Relaxed structures from a DFT study of interstitial H near the interface of SiO2 on Si(110)

They can include metastable forms and reference structures, such as a clean host or a free molecule. Learned potentials proposed many of the starting structures, and made any amorphous part.

A periodic cell (H13O146Si304, net moment 1 μB), relaxed in HSE06:
463
Lattice="10.8886 11.5491 0 -10.8886 11.5491 0 -0.1241 0.8352 31.0585" pbc="T T T"
Si 1.531 4.097 0.542
Si -9.378 11.863 0.637
Si 1.511 11.862 0.644
Si -2.959 13.714 0.648
Si 1.526 15.64 0.552
Si -2.925 17.632 0.646
Si -2.933 6.084 0.654
Si 2.873 6.05 0.686
Si 1.44 7.898 0.693
Si -8.158 9.867 0.735
Si 2.728 9.865 0.737
Si 7.93 13.716 0.655
Si 2.866 17.594 0.695
Si 1.443 19.449 0.694
Si -2.831 9.931 0.818
Si 8.068 9.93 0.822
Si -7.977 13.749 0.785
Si 2.914 13.748 0.796
Si -4.206 8.036 0.873
Si 6.692 8.035 0.873
Si -4.265 11.768 0.851
Si 6.633 11.765 0.867
Si -4.213 15.686 0.865
Si 6.672 15.686 0.874
Si 0.03 4.121 2.438
Si -1.383 13.751 2.446
Si 0.029 15.666 2.447
Si 0.011 0.299 2.505
Si -1.381 2.204 2.452
Si -1.371 6.042 2.461
Si 0.011 11.847 2.511
Si -1.369 17.589 2.458
Si -0.009 7.96 2.563
Si -1.349 9.91 2.626
Si -0.007 19.507 2.563
Si -1.344 21.458 2.63
Si 4.072 6.042 2.706
Si -6.894 9.883 2.717
Si 3.996 9.882 2.719
Si 4.069 17.588 2.714
Si -5.51 7.992 2.79
Si 5.383 7.993 2.788
Si -5.546 11.8 2.78
Si 5.345 11.799 2.79
Si -6.832 13.759 2.803
Si 4.056 13.757 2.814
Si -5.487 15.673 2.796
Si 5.399 15.671 2.804
Si -2.707 13.747 4.45
Si 1.284 4.13 4.476
Si -2.702 6.044 4.466
Si 1.294 7.966 4.54
Si -9.598 11.832 4.513
Si 1.291 11.83 4.52
Si 8.183 13.748 4.46
Si 1.284 15.677 4.485
Si -2.702 17.592 4.462
Si 1.294 19.512 4.54
Si 2.649 6.047 4.559
Si -4.061 7.971 4.608
Si 6.829 7.971 4.608
Si -8.26 9.897 4.592
Si -2.71 9.901 4.56
Si 2.632 9.897 4.596
Si 8.18 9.901 4.562
Si -4.071 11.821 4.583
Si 6.819 11.821 4.592
Si -8.259 13.758 4.622
Si 2.63 13.756 4.632
Si -4.053 15.673 4.607
Si 6.836 15.673 4.614
Si 2.65 17.593 4.568
Si -1.394 2.198 6.423
Si -0.045 4.128 6.424
Si -1.396 6.052 6.433
Si -1.394 13.746 6.409
Si -0.045 15.676 6.432
Si -1.397 17.6 6.43
Si -0.04 0.276 6.456
Si 4.052 6.046 6.458
Si -5.47 7.971 6.495
Si -0.041 7.971 6.476
Si 5.42 7.971 6.494
Si -6.839 9.899 6.474
Si -1.388 9.899 6.493
Si 4.053 9.899 6.48
Si -5.474 11.827 6.477
Si -0.04 11.825 6.463
Si 5.419 11.827 6.486
Si -6.838 13.754 6.492
Si 4.053 13.754 6.502
Si -5.466 15.674 6.489
Si 5.426 15.674 6.497
Si 4.054 17.594 6.466
Si -0.041 19.517 6.475
Si -1.386 21.447 6.494
Si 1.331 4.127 8.349
Si -2.766 13.749 8.326
Si -2.766 6.053 8.359
Si 2.696 6.05 8.38
Si -4.128 7.975 8.422
Si 1.338 7.975 8.389
Si 6.762 7.975 8.422
Si -8.192 9.897 8.401
Si -2.77 9.901 8.396
Si 2.7 9.899 8.409
Si 8.123 9.898 8.399
Si -9.551 11.825 8.373
Si -4.127 11.826 8.396
Si 1.339 11.824 8.383
Si 6.766 11.825 8.407
Si 8.125 13.749 8.351
Si -8.195 13.752 8.404
Si 2.694 13.752 8.412
Si -4.124 15.674 8.405
Si 1.332 15.676 8.36
Si 6.769 15.675 8.414
Si -2.77 17.599 8.354
Si 2.698 17.596 8.389
Si 1.338 19.52 8.388
Si -1.396 13.748 10.233
Si -1.395 2.2 10.267
Si -0.039 4.13 10.267
Si -1.396 6.059 10.273
Si 4.047 6.055 10.305
Si -5.482 7.975 10.349
Si -0.035 7.984 10.307
Si 5.408 7.979 10.349
Si -6.844 9.895 10.332
Si -1.395 9.903 10.302
Si 4.046 9.901 10.345
Si -10.923 11.823 10.291
Si -5.485 11.821 10.317
Si -0.033 11.825 10.303
Si 5.406 11.824 10.326
Si -6.842 13.75 10.324
Si 4.047 13.75 10.332
Si -5.484 15.678 10.324
Si -0.038 15.676 10.279
Si 5.407 15.675 10.331
Si -1.401 17.599 10.267
Si 4.047 17.598 10.32
Si -0.036 19.516 10.305
Si -1.389 21.444 10.305
Si -2.766 13.746 12.141
Si 1.319 4.136 12.19
Si -2.752 6.06 12.199
Si 2.665 6.072 12.204
Si 1.313 7.991 12.244
Si -8.225 9.884 12.243
Si -2.744 9.9 12.226
Si 8.149 9.896 12.23
Si -9.57 11.815 12.22
Si -4.114 11.812 12.223
Si 1.315 11.823 12.247
Si 6.781 11.813 12.231
Si -8.222 13.749 12.225
Si 2.669 13.748 12.236
Si 8.131 13.747 12.189
Si -4.115 15.679 12.231
Si 1.314 15.676 12.219
Si 6.78 15.679 12.236
Si -2.758 17.604 12.191
Si 2.683 17.598 12.237
Si 1.312 19.514 12.24
Si -4.113 7.986 12.27
Si 6.777 7.986 12.269
Si 2.686 9.906 12.275
Si -1.394 13.743 14.021
Si -1.374 2.196 14.082
Si -0.036 4.13 14.108
Si -1.395 6.067 14.114
Si 4.042 6.096 14.1
Si -5.522 11.791 14.108
Si 5.412 11.823 14.144
Si -6.825 13.736 14.111
Si 4.064 13.735 14.123
Si -5.524 15.695 14.119
Si -0.044 15.672 14.146
Si 5.402 15.667 14.146
Si -1.397 17.609 14.104
Si 4.073 17.62 14.142
Si -0.034 23.365 14.145
Si -5.482 7.997 14.201
Si -0.027 7.982 14.189
Si 5.412 7.995 14.203
Si -6.896 9.879 14.184
Si -1.394 9.897 14.157
Si 4.034 9.904 14.224
Si -0.038 11.824 14.182
Si -0.03 19.522 14.183
Si -1.396 21.438 14.162
Si -3.02 13.746 15.661
Si 1.453 4.112 15.93
Si -2.814 6.06 15.982
Si 2.706 6.075 16.017
Si -2.803 9.913 16.04
Si 8.079 9.903 16.048
Si -4.192 11.79 16.018
Si 6.786 11.853 16.045
Si -8.13 13.718 16.042
Si 8.2 13.754 16.007
Si 6.784 15.649 16.041
Si -4.182 15.704 16.027
Si 1.456 15.656 15.975
Si -2.799 17.597 15.978
Si 2.714 17.618 16.049
Si -9.572 11.85 16.077
Si 1.329 11.855 16.118
Si 2.773 13.719 16.068
Si -4.175 8.001 16.176
Si 1.29 7.974 16.16
Si 6.713 7.976 16.184
Si -8.238 9.895 16.151
Si 2.669 9.9 16.181
Si 1.288 19.511 16.151
H -1.478 13.772 16.698
Si 0.17 4.193 17.829
Si -1.384 5.949 17.805
Si -1.378 17.478 17.81
Si -1.265 2.339 17.897
Si -1.463 21.519 17.95
Si 4.015 5.983 17.965
Si -0.213 7.979 18.02
Si -1.481 9.98 17.958
Si -5.467 11.791 17.994
Si 5.467 11.794 17.991
Si -6.789 13.729 17.988
Si 4.131 13.73 18.002
Si -5.458 15.653 18.01
Si 5.465 15.658 17.999
Si 0.28 15.814 17.95
Si 4.068 17.552 17.972
Si -0.211 19.509 18.006
Si -0.049 23.392 18.009
Si 5.292 7.924 18.147
Si -5.588 7.961 18.137
Si -6.928 9.971 18.144
Si 0.024 11.776 18.1
Si 4.017 9.961 18.155
Si -0.969 13.895 18.156
O -2.329 14.306 18.979
O -2.293 5.511 19.117
O 8.601 14.314 19.12
O -2.319 17.05 19.102
H -7.689 13.735 19.177
H 3.23 13.736 19.192
O 1.01 4.298 19.257
O 3.063 5.95 19.305
O -2.371 10.111 19.342
O 8.548 10.105 19.342
O -4.489 11.699 19.313
O 6.432 11.699 19.321
O 1.13 16.055 19.337
O 0.928 11.471 19.426
O -10.011 11.69 19.362
O -4.521 15.65 19.377
O 6.38 15.677 19.377
O 3.243 17.573 19.395
O -7.806 10.264 19.522
O -4.799 7.693 19.578
O 6.081 7.663 19.587
O 3.221 10.246 19.583
Si -2.926 4.138 19.699
Si -2.933 15.658 19.656
Si 1.885 5.298 20.187
Si 7.439 10.846 20.246
Si -3.481 10.854 20.244
Si 0.303 7.906 20.308
Si -9.15 10.714 20.326
Si 2.026 17.012 20.28
Si 0.286 19.512 20.293
Si 1.856 10.581 20.401
O 0.949 20.92 20.727
O 0.979 6.5 20.766
O 1.181 9.175 20.803
O 1.162 18.253 20.834
H -1.039 19.443 20.931
H -1.011 7.995 20.969
Si -4.778 8.184 21.112
Si 6.12 8.177 21.113
O -4.237 9.707 21.094
O 6.681 9.692 21.085
O -2.526 15.591 21.198
O -2.596 4.123 21.255
O -2.83 11.902 21.286
O 8.087 11.888 21.295
O 2.491 4.488 21.431
O 2.556 16.163 21.531
O -8.937 11.495 21.71
O -6.253 8.202 21.792
O 4.648 8.223 21.798
O 2.003 11.423 21.76
O -3.895 7.208 22.076
O -3.893 18.741 22.073
O 3.029 13.681 22.33
O -5.948 15.523 22.334
O -7.789 13.648 22.381
O 4.966 15.482 22.386
Si -7.54 15.235 22.51
Si 3.366 15.244 22.55
Si -2.155 4.588 22.715
Si -2.146 16.108 22.665
O -1.697 17.67 22.738
O -1.704 6.149 22.794
Si -3.211 12.37 22.787
Si 7.722 12.354 22.798
O -4.311 13.542 22.794
O 6.622 13.526 22.83
Si -8.804 12.527 22.941
Si 2.079 12.525 22.939
O -0.919 3.704 23.23
O -0.923 15.237 23.231
Si -2.785 7.26 23.275
Si -2.767 18.78 23.254
O 0.721 1.692 23.442
Si -6.435 8.319 23.396
Si 4.476 8.343 23.403
O -2.467 8.852 23.445
O 0.68 13.186 23.415
Si 6.102 14.933 23.41
Si -4.817 14.96 23.357
O -2.434 20.368 23.436
O -3.522 15.915 23.512
O -3.507 4.356 23.593
O -3.881 11.142 23.555
O 7.061 11.12 23.565
O -1.884 12.814 23.562
O 9.057 12.803 23.558
O -7.671 9.268 23.761
O 3.274 9.329 23.78
Si -0.672 2.285 23.969
O 2.937 4.067 24.037
O 4.098 6.881 24.003
O -5.057 8.898 24.034
O 5.871 8.879 24.038
Si -0.691 13.811 23.964
O 4.117 18.401 24.012
O 2.961 15.568 24.09
Si -3.656 9.697 24.191
Si 7.276 9.67 24.193
O -8.2 11.758 24.233
O 2.711 11.816 24.255
H 0.438 9.216 24.594
O 0.838 10.085 24.602
H 0.391 20.734 24.619
O 0.802 21.597 24.615
Si -8.491 10.251 24.75
O -3.051 6.837 24.837
Si 2.431 10.3 24.762
O -5.542 14.854 24.81
O -3.018 18.35 24.815
O 5.373 14.808 24.859
Si -6.996 15.36 25.329
Si 3.927 15.331 25.375
Si 3.593 6.708 25.534
Si 3.621 18.233 25.548
O -0.777 2.538 25.573
O 1.992 6.97 25.639
O -0.773 14.063 25.57
O -3.285 9.923 25.745
O 7.645 9.891 25.749
O 2.018 18.482 25.662
O -0.606 7.153 25.941
O -0.583 18.678 25.936
O -1.823 4.88 26.14
O 3.987 5.241 26.087
Si -2.085 6.472 26.088
O -1.807 16.409 26.136
O 4.031 16.773 26.109
Si -2.063 18.001 26.078
H 6.736 12.233 26.245
O -8.003 10.014 26.28
O 2.897 10.051 26.297
H -4.202 12.255 26.268
O -7.625 14.237 26.288
O 3.292 14.222 26.341
O -6.509 7.836 26.373
O 4.358 7.846 26.371
Si 0.804 7.037 26.732
Si 0.821 18.565 26.741
Si -1.423 3.439 26.752
Si -4.103 10.887 26.773
Si 6.819 10.868 26.761
Si -1.412 14.968 26.751
O 5.352 10.259 26.939
O -5.563 10.268 26.967
Si -6.801 9.269 27.065
Si 4.098 9.284 27.064
O -2.77 7.029 27.437
O -2.743 14.341 27.437
O 8.141 14.349 27.44
O -2.758 18.569 27.42
O -9.493 12.845 27.594
O 1.395 12.84 27.611
O 0.896 5.759 27.684
O 1.016 8.302 27.698
Si -8.222 13.828 27.721
O 0.896 17.297 27.707
O 1.022 19.84 27.696
Si 2.668 13.815 27.759
O -0.394 3.589 27.994
O -0.386 15.119 27.994
O -3.384 10.874 28.217
O 7.515 10.862 28.216
O -1.003 12.017 28.379
O 9.893 12.014 28.376
O 2.192 3.626 28.487
O -1.191 9.421 28.529
O 2.192 15.164 28.52
O -1.181 20.968 28.531
Si 0.813 4.458 28.608
O -7.019 8.893 28.627
O 3.89 8.914 28.626
O -7.122 13.045 28.612
Si 0.81 15.993 28.626
O -3.518 4.949 28.73
O 3.757 13.023 28.657
O -3.505 16.5 28.723
Si -3.482 6.545 28.797
Si -10.319 12.108 28.767
Si 0.56 12.108 28.781
Si -3.425 14.905 28.795
Si 7.458 14.904 28.801
Si -3.471 18.096 28.785
O -4.989 7.131 28.881
Si 0.37 9.173 28.876
O 1.127 10.601 28.95
Si -1.948 10.802 28.898
Si 8.951 10.8 28.9
O -4.945 14.394 28.882
O 5.94 14.381 28.889
O -4.978 18.685 28.869
Si 0.382 20.72 28.87
O 1.139 22.15 28.931
Si -6.134 7.99 29.642
Si 4.768 7.996 29.636
Si -6.079 13.61 29.706
Si 4.815 13.6 29.729
O -2.608 6.978 30.104
O -2.579 14.473 30.119
O 8.305 14.475 30.125
O -2.601 18.531 30.095
O 0.582 4.853 30.158
O -10.186 12.861 30.194
O 0.689 12.863 30.207
O 0.567 16.388 30.174
O 0.49 8.5 30.335
O 0.502 20.052 30.331
O 3.757 7.012 30.433
O 3.75 18.552 30.443
O -2.064 10.883 30.5
O 8.831 10.886 30.501
O -5.365 12.447 30.568
O 5.533 12.438 30.586
O -5.378 8.985 30.661
O 5.525 8.985 30.659
H -7.341 10.704 30.653
H 3.548 10.702 30.656
O -6.892 14.577 30.713
O 4.01 14.575 30.736
H -5.299 16.574 30.795
H 5.587 16.575 30.803

A periodic cell (H13O146Si304, charge -1), relaxed in HSE06:
463
Lattice="10.8886 11.5491 0 -10.8886 11.5491 0 -0.1241 0.8352 31.0585" pbc="T T T"
Si 1.53 4.096 0.543
Si 1.527 15.641 0.548
Si -9.375 11.864 0.64
Si 1.512 11.863 0.644
Si -2.925 17.635 0.649
Si 2.873 6.049 0.689
Si -2.93 6.086 0.654
Si 1.443 7.899 0.691
Si -8.156 9.867 0.737
Si 2.731 9.867 0.737
Si -2.956 13.715 0.653
Si 7.932 13.716 0.655
Si 2.868 17.595 0.693
Si 1.444 19.45 0.693
Si -2.828 9.932 0.818
Si 8.066 9.932 0.819
Si 2.914 13.749 0.794
Si -7.975 13.751 0.789
Si -4.205 8.037 0.872
Si 6.69 8.037 0.871
Si -4.263 11.769 0.854
Si 6.631 11.767 0.861
Si -4.211 15.688 0.868
Si 6.675 15.687 0.873
Si 0.032 4.12 2.44
Si 0.031 15.667 2.445
Si 0.014 0.299 2.507
Si -1.379 2.203 2.453
Si -1.369 6.042 2.461
Si 0.014 11.847 2.511
Si -1.381 13.751 2.454
Si -1.367 17.59 2.46
Si -0.005 7.959 2.563
Si -1.346 9.909 2.626
Si -0.004 19.508 2.563
Si -1.343 21.458 2.627
Si 4.074 6.041 2.709
Si -6.89 9.883 2.719
Si 3.998 9.883 2.719
Si 4.071 17.589 2.712
Si -5.506 7.992 2.79
Si 5.385 7.994 2.788
Si -5.541 11.801 2.783
Si 5.347 11.8 2.787
Si -6.828 13.759 2.805
Si 4.059 13.758 2.812
Si -5.483 15.673 2.799
Si 5.403 15.672 2.804
Si 1.288 4.129 4.478
Si -2.698 6.043 4.467
Si 1.298 7.965 4.541
Si -9.593 11.831 4.516
Si 1.294 11.83 4.521
Si -2.701 13.746 4.463
Si 8.187 13.747 4.462
Si 1.287 15.676 4.484
Si -2.697 17.592 4.466
Si 1.298 19.513 4.541
Si 2.655 6.045 4.563
Si -4.058 7.97 4.609
Si 6.832 7.97 4.608
Si -8.254 9.897 4.596
Si -2.705 9.9 4.562
Si 2.635 9.897 4.597
Si 8.184 9.9 4.562
Si -4.066 11.821 4.588
Si 6.823 11.82 4.591
Si -8.254 13.757 4.625
Si 2.635 13.756 4.631
Si -4.049 15.672 4.611
Si 6.839 15.672 4.613
Si 2.654 17.593 4.567
Si -1.388 2.196 6.425
Si -0.039 4.127 6.427
Si -1.391 6.051 6.434
Si -1.389 13.745 6.427
Si -0.039 15.674 6.434
Si -1.391 17.598 6.434
Si -0.034 0.274 6.459
Si 4.058 6.043 6.462
Si -5.464 7.97 6.497
Si -0.034 7.969 6.478
Si 5.426 7.97 6.496
Si -6.832 9.898 6.478
Si -1.383 9.897 6.496
Si 4.057 9.898 6.48
Si -5.465 11.826 6.484
Si -0.034 11.824 6.465
Si 5.424 11.826 6.486
Si -6.831 13.753 6.495
Si 4.058 13.752 6.502
Si -5.457 15.673 6.494
Si 5.431 15.672 6.497
Si 4.058 17.592 6.466
Si -0.034 19.516 6.478
Si -1.382 21.445 6.495
Si 1.338 4.125 8.351
Si 2.704 6.047 8.385
Si -2.76 6.051 8.36
Si -4.121 7.973 8.424
Si 1.345 7.972 8.391
Si 6.769 7.971 8.423
Si -8.183 9.896 8.407
Si -2.76 9.898 8.402
Si 2.706 9.898 8.41
Si 8.129 9.896 8.401
Si -9.544 11.822 8.376
Si -4.117 11.824 8.405
Si 1.343 11.823 8.385
Si 6.771 11.823 8.408
Si -8.188 13.75 8.406
Si -2.753 13.747 8.357
Si 2.701 13.749 8.413
Si 8.132 13.747 8.353
Si -4.114 15.671 8.412
Si 1.336 15.671 8.361
Si 6.774 15.673 8.416
Si -2.759 17.597 8.36
Si 2.703 17.593 8.389
Si 1.346 19.519 8.391
Si -1.386 2.197 10.269
Si -0.032 4.128 10.27
Si 4.058 6.049 10.311
Si -1.388 6.056 10.274
Si -0.022 7.978 10.313
Si 5.417 7.974 10.35
Si -6.833 9.896 10.339
Si -1.383 9.9 10.307
Si 4.054 9.896 10.344
Si -10.916 11.818 10.294
Si -5.473 11.821 10.327
Si -0.023 11.823 10.307
Si 5.411 11.821 10.327
Si -6.834 13.747 10.325
Si -1.391 13.744 10.279
Si 4.048 13.747 10.338
Si -5.473 15.672 10.329
Si -0.029 15.67 10.283
Si 5.411 15.671 10.331
Si -1.387 17.596 10.274
Si 4.053 17.597 10.318
Si -0.022 19.516 10.312
Si -1.382 21.441 10.306
Si -5.474 7.972 10.351
Si 1.327 4.134 12.194
Si -2.746 6.056 12.199
Si 2.685 6.061 12.217
Si -2.732 9.899 12.232
Si 8.155 9.892 12.23
Si -9.563 11.811 12.224
Si -4.096 11.817 12.229
Si 6.787 11.809 12.231
Si -8.218 13.745 12.224
Si -2.73 13.743 12.216
Si 2.667 13.744 12.24
Si 8.137 13.744 12.189
Si -4.098 15.666 12.231
Si 1.314 15.676 12.224
Si 6.785 15.676 12.235
Si -2.742 17.595 12.199
Si 2.688 17.594 12.232
Si -4.101 7.988 12.268
Si 1.327 7.983 12.251
Si 6.792 7.974 12.266
Si -8.203 9.89 12.258
Si 2.695 9.902 12.271
Si 1.316 11.812 12.251
Si 1.327 19.517 12.25
Si -1.368 2.191 14.083
Si -0.031 4.125 14.111
Si -1.387 6.064 14.112
Si 4.071 6.077 14.114
Si -5.488 11.809 14.127
Si 5.413 11.82 14.14
Si -6.822 13.732 14.106
Si 4.06 13.73 14.13
Si -5.5 15.675 14.123
Si 5.402 15.661 14.141
Si -1.391 17.599 14.117
Si 4.084 17.623 14.128
Si -0.029 23.362 14.149
Si -5.471 7.995 14.197
Si -0.021 7.978 14.19
Si 5.425 7.989 14.194
Si -6.862 9.895 14.202
Si -1.389 9.894 14.165
Si 4.048 9.891 14.212
Si -0.026 11.818 14.189
Si -1.384 13.734 14.152
Si -0.034 15.661 14.156
Si -0.027 19.516 14.185
Si -1.391 21.434 14.163
Si 1.465 4.106 15.93
Si -2.817 6.057 15.974
Si 2.719 6.066 16.022
Si -2.818 9.915 16.042
Si 8.074 9.901 16.043
Si -4.144 11.848 16.038
Si 6.782 11.849 16.044
Si -8.117 13.714 16.045
Si -2.76 13.749 16.032
Si 8.201 13.749 16.006
Si -4.144 15.645 16.022
Si 6.786 15.646 16.035
Si 1.458 15.657 15.979
Si -2.82 17.588 15.981
Si 2.72 17.611 16.02
Si 1.312 7.971 16.15
Si 2.68 9.903 16.149
Si -9.561 11.85 16.079
Si 1.319 11.851 16.127
Si 2.758 13.713 16.067
Si 1.3 19.509 16.145
Si -4.182 7.995 16.179
Si 6.706 7.977 16.184
Si -8.231 9.894 16.153
H -0.192 13.676 16.322
Si -1.142 13.881 17.747
Si 0.174 4.195 17.823
Si -1.378 5.947 17.788
Si -1.378 17.486 17.795
Si -1.255 2.338 17.894
Si -1.468 9.986 17.937
Si 0.205 15.768 17.892
Si -1.463 21.523 17.939
Si 4.034 5.971 17.966
Si -0.215 7.977 17.989
Si -5.457 11.786 17.988
Si -0.027 11.831 18.044
Si 5.455 11.788 17.989
Si -6.773 13.732 17.991
Si 4.131 13.728 17.99
Si -5.424 15.649 17.999
Si 5.464 15.655 17.989
Si 4.043 17.532 17.954
Si -0.218 19.516 17.985
Si -0.048 23.388 18.008
Si -5.609 7.941 18.143
Si 5.275 7.936 18.149
Si -6.923 9.97 18.145
Si 3.985 9.968 18.14
O -2.206 14.312 19.026
O -2.284 5.513 19.105
O 8.607 14.314 19.115
O -2.291 17.061 19.108
H -7.69 13.739 19.169
H 3.239 13.742 19.187
O 1 4.318 19.26
O 3.084 5.932 19.309
O -2.365 10.107 19.326
O 8.549 10.11 19.335
O -4.496 11.687 19.321
O 6.424 11.693 19.319
O -4.472 15.635 19.346
O 0.999 15.961 19.34
O 3.141 17.485 19.327
O 0.817 11.56 19.44
O -10.026 11.66 19.37
O 6.385 15.682 19.366
O -7.8 10.269 19.525
O 3.122 10.292 19.522
O -4.809 7.681 19.582
O 6.076 7.669 19.586
Si -2.873 15.634 19.638
Si -2.921 4.141 19.684
Si 1.887 5.313 20.184
Si -3.466 10.849 20.232
Si 7.437 10.844 20.238
Si 1.932 16.931 20.23
Si 0.283 7.915 20.274
Si -9.151 10.69 20.327
Si 0.275 19.494 20.271
Si 1.767 10.637 20.357
O 0.979 20.878 20.732
O 1.004 6.535 20.757
O 1.103 9.223 20.766
O 1.107 18.198 20.795
H -1.038 7.957 20.928
H -1.049 19.46 20.917
Si -4.776 8.186 21.108
Si 6.114 8.181 21.108
O -4.215 9.699 21.092
O 6.686 9.692 21.087
O -2.592 4.128 21.243
O -2.562 15.624 21.211
O -2.824 11.892 21.285
O 8.083 11.889 21.29
O 2.471 4.498 21.44
O 2.506 16.116 21.491
O 1.963 11.434 21.743
O -8.952 11.478 21.715
O -6.253 8.22 21.788
O 4.639 8.236 21.79
O -3.908 7.205 22.085
O -3.913 18.748 22.086
O 3.037 13.664 22.342
O -5.961 15.52 22.331
O -7.813 13.648 22.37
O 4.939 15.494 22.36
Si -7.553 15.235 22.504
Si 3.34 15.238 22.523
Si -2.167 4.593 22.705
Si -2.161 16.123 22.665
O -1.71 6.152 22.795
Si -3.21 12.376 22.775
Si 7.703 12.365 22.785
O -4.312 13.546 22.782
O 6.605 13.538 22.802
O -1.708 17.685 22.758
Si -8.823 12.524 22.932
Si 2.059 12.521 22.928
O -0.936 3.709 23.234
O -0.936 15.255 23.238
Si -2.792 7.262 23.274
Si -4.821 14.962 23.348
Si -2.782 18.791 23.26
O 0.698 1.685 23.43
Si -6.436 8.333 23.39
Si 4.462 8.347 23.393
O -2.471 8.853 23.446
O 0.675 13.205 23.419
Si 6.079 14.945 23.379
O -2.454 20.382 23.439
O -3.533 15.922 23.528
O -3.53 4.367 23.57
O 7.036 11.137 23.56
O -3.881 11.152 23.556
O -1.889 12.824 23.561
O 9.03 12.813 23.561
O -7.673 9.28 23.76
O 3.242 9.31 23.773
Si -0.689 2.286 23.964
O 2.928 4.059 24.037
O 4.101 6.881 23.997
O -5.062 8.909 24.038
O 5.845 8.901 24.042
Si -0.701 13.827 23.958
O 4.112 18.414 24.004
O 2.941 15.583 24.064
Si -3.658 9.706 24.186
Si 7.254 9.687 24.187
O -8.216 11.769 24.234
O 2.683 11.8 24.245
H 0.438 9.187 24.521
O 0.817 10.058 24.63
H 0.404 20.723 24.557
O 0.798 21.591 24.628
Si -8.495 10.259 24.749
O -3.055 6.838 24.838
Si 2.411 10.287 24.757
O -5.549 14.843 24.802
O 5.352 14.815 24.83
O -3.035 18.368 24.826
Si 3.906 15.339 25.346
Si -6.997 15.355 25.321
Si 3.595 6.705 25.527
Si 3.611 18.241 25.536
O -0.78 2.536 25.571
O 1.993 6.964 25.636
O -0.78 14.071 25.568
O -3.285 9.928 25.741
O 7.628 9.91 25.742
O 2.008 18.494 25.65
O -0.605 7.147 25.938
O -0.592 18.685 25.936
O -1.828 4.879 26.139
O 3.99 5.238 26.078
Si -2.085 6.472 26.084
O -1.818 16.418 26.141
O 4.013 16.776 26.091
Si -2.073 18.01 26.079
O -8 10.025 26.28
O 2.898 10.05 26.29
H 6.704 12.243 26.254
H -4.209 12.257 26.272
O -7.623 14.237 26.29
O 3.277 14.228 26.319
O -6.519 7.835 26.373
O 4.356 7.842 26.37
Si -1.422 3.439 26.749
Si 0.806 7.038 26.727
Si -1.417 14.976 26.747
Si 0.815 18.574 26.733
Si -4.102 10.888 26.771
Si 6.805 10.877 26.764
O -5.559 10.261 26.972
O 5.347 10.254 26.961
Si -6.802 9.27 27.063
Si 4.092 9.279 27.063
O -2.767 7.031 27.436
O -2.743 14.345 27.441
O 8.143 14.349 27.442
O -2.76 18.577 27.426
O -9.49 12.847 27.597
O 1.396 12.843 27.607
O 0.897 5.765 27.687
O 1.017 8.305 27.692
Si -8.22 13.831 27.722
Si 2.668 13.822 27.743
O 0.898 17.305 27.699
O 1.02 19.845 27.693
O -0.391 3.591 27.99
O -0.387 15.128 27.99
O -3.381 10.876 28.215
O 7.517 10.875 28.212
O -1 12.019 28.379
O 9.896 12.02 28.377
O 2.193 3.63 28.487
O -1.188 9.423 28.529
O 2.193 15.171 28.508
O -1.181 20.973 28.529
Si 0.814 4.461 28.607
O -7.02 8.894 28.626
O 3.879 8.903 28.626
O -7.119 13.049 28.615
O 3.763 13.035 28.638
Si 0.811 16 28.617
O -3.51 4.952 28.732
O -3.501 16.503 28.73
Si -3.478 6.549 28.796
Si -10.316 12.111 28.769
Si 0.564 12.111 28.778
Si -3.421 14.909 28.8
Si 7.462 14.907 28.802
Si -3.471 18.1 28.789
O -4.987 7.131 28.878
Si 0.374 9.175 28.871
O 1.131 10.604 28.945
Si -1.945 10.804 28.897
Si 8.951 10.806 28.897
O -4.942 14.398 28.889
O 5.943 14.389 28.89
O -4.981 18.684 28.872
Si 0.381 20.723 28.868
O 1.14 22.152 28.932
Si -6.132 7.991 29.64
Si 4.764 7.994 29.636
Si -6.077 13.613 29.709
Si 4.814 13.606 29.72
O -2.606 6.983 30.103
O -2.575 14.476 30.124
O 8.31 14.476 30.125
O -2.602 18.537 30.098
O 0.582 4.852 30.158
O -10.184 12.863 30.197
O 0.695 12.864 30.205
O 0.573 16.393 30.167
O 0.497 8.501 30.33
O 0.502 20.055 30.33
O 3.758 7.008 30.437
O 3.753 18.552 30.441
O -2.063 10.885 30.499
O 8.83 10.889 30.499
O -5.364 12.449 30.571
O 5.53 12.444 30.579
O -5.375 8.985 30.658
O 5.522 8.986 30.656
H -7.339 10.705 30.654
H 3.548 10.704 30.654
O -6.891 14.58 30.715
O 4.005 14.578 30.727
H -5.296 16.575 30.798
H 5.591 16.575 30.802
